Crystal record: FrCs2Ag3Sb2 (R-3m)

FrCs2Ag3Sb2 was derived from FrRb2Ag3Sb2 (R-3m; itself a constructed crystal) by replacing Rb by Cs.

How was it computed?
PBEsol: plane-wave DFT (VASP), gave the structure
HSE06: hybrid DFT (VASP), relaxed for itself
PET-MAD-S 1.6: machine-learned potential, relaxed for itself
r2SCAN: meta-GGA DFT (VASP), relaxed for itself

Computing times, on virtual CPUs of a shared AMD EPYC server
Method | k-points | One run
PBEsol (VASP) | 5×5×5 | 2.5 min on 1 CPU
r2SCAN (VASP) | 5×5×5 | 4.3 min on 2 CPUs
DD-PBE0 (VASP) | 3×3×3 | 2.8 min on 16 CPUs
HSE06 (VASP) | 3×3×3 | 5.7 min on 16 CPUs
PET-MAD-S 1.6 | n/a | under 1 s on 1 CPU
One run is the wall time to compute the 8-atom cell from scratch, at fixed geometry with those k-points, plus any analysis of its bands, orbitals and charges, which differs between methods. One run of DD-PBE0 (VASP) leaves out the run for its permittivity. Semilocal runs correct the energies, forces and stresses of HSE06 (VASP) for a coarse k-mesh, and a single run's time leaves them out.

Spin-orbit coupling is left out of the properties listed below, though the crystal holds Sb. The HSE06 k-mesh is coarse, which can put its gap about 0.05 eV off.

Where are the atoms?
data_FrCs2Ag3Sb2
_symmetry_space_group_name_H-M 'R-3m'
_symmetry_Int_Tables_number 166
_cell_length_a 6.59
_cell_length_b 6.59
_cell_length_c 22.94
_cell_angle_alpha 90
_cell_angle_beta 90
_cell_angle_gamma 120
loop_
_atom_site_label
_atom_site_fract_x
_atom_site_fract_y
_atom_site_fract_z
Cs1 0 0 0.4137
Ag1 0 0.5 0.5
Sb1 0 0 0.249
Fr1 0 0 0

What does the calculation predict?
Property | PBEsol | HSE06 | PET-MAD-S 1.6 | r2SCAN
Band gap (eV) | 1.19 | 1.86 | n/a | 1.55
Formation energy (eV/atom) | −0.308 | −0.402 | −0.422 | −0.428
Volume per atom (Å³) | 35.95 | 38.99 | 37.92 | 38.05
Bulk modulus (GPa) | 18 | n/a | 17 | 18
Harmonic-mean electron mass (m_e) | 0.376 | n/a | n/a | 0.408
Harmonic-mean hole mass (m_e) | 0.64 | n/a | n/a | 0.72
Long-wavelength refractive index | 2.81 | n/a | n/a | n/a

In PBEsol the gap is indirect; the valence edge is mainly Sb p.

What is known of its stability?
At 0 K, PBEsol finds a vibration that is very soft or unstable, though r2SCAN finds no imaginary vibration at the zone centre.